Relaxed crystal structures

Sc3Sb5O12 (I-43m), relaxed in r2SCAN:
{"group": "I-43m", "cell": {"a": 10.429}, "sites": [["Sc", "12d", 0.25, 0.5, 0], ["Sb", "12e", 0.2844, 0, 0], ["Sb", "8c", 0.2621, 0.2621, 0.2621], ["O", "24g", 0.14, 0.14, 0.3445], ["O", "24g", 0.1031, 0.1031, 0.5947]]}

Bi5Sc3O12 (I-43m), relaxed in r2SCAN:
{"group": "I-43m", "cell": {"a": 10.662}, "sites": [["Sc", "12d", 0.25, 0.5, 0], ["Bi", "12e", 0.2846, 0, 0], ["Bi", "8c", 0.2653, 0.2653, 0.2653], ["O", "24g", 0.1391, 0.1391, 0.351], ["O", "24g", 0.1071, 0.1071, 0.5927]]}

Sc3As5O12 (I-43m), relaxed in r2SCAN:
{"group": "I-43m", "cell": {"a": 10.129}, "sites": [["Sc", "12d", 0.25, 0.5, 0], ["As", "12e", 0.2912, 0, 0], ["As", "8c", 0.2553, 0.2553, 0.2553], ["O", "24g", 0.1434, 0.1434, 0.3394], ["O", "24g", 0.0962, 0.0962, 0.5993]]}

Sc5Sb3O12 (I-43m), relaxed in r2SCAN:
{"group": "I-43m", "cell": {"a": 10.21}, "sites": [["Sc", "12d", 0.25, 0.5, 0], ["Sb", "12e", 0.2743, 0, 0], ["Sc", "8c", 0.2508, 0.2508, 0.2508], ["O", "24g", 0.1308, 0.1308, 0.3534], ["O", "24g", 0.1172, 0.1172, 0.6216]]}
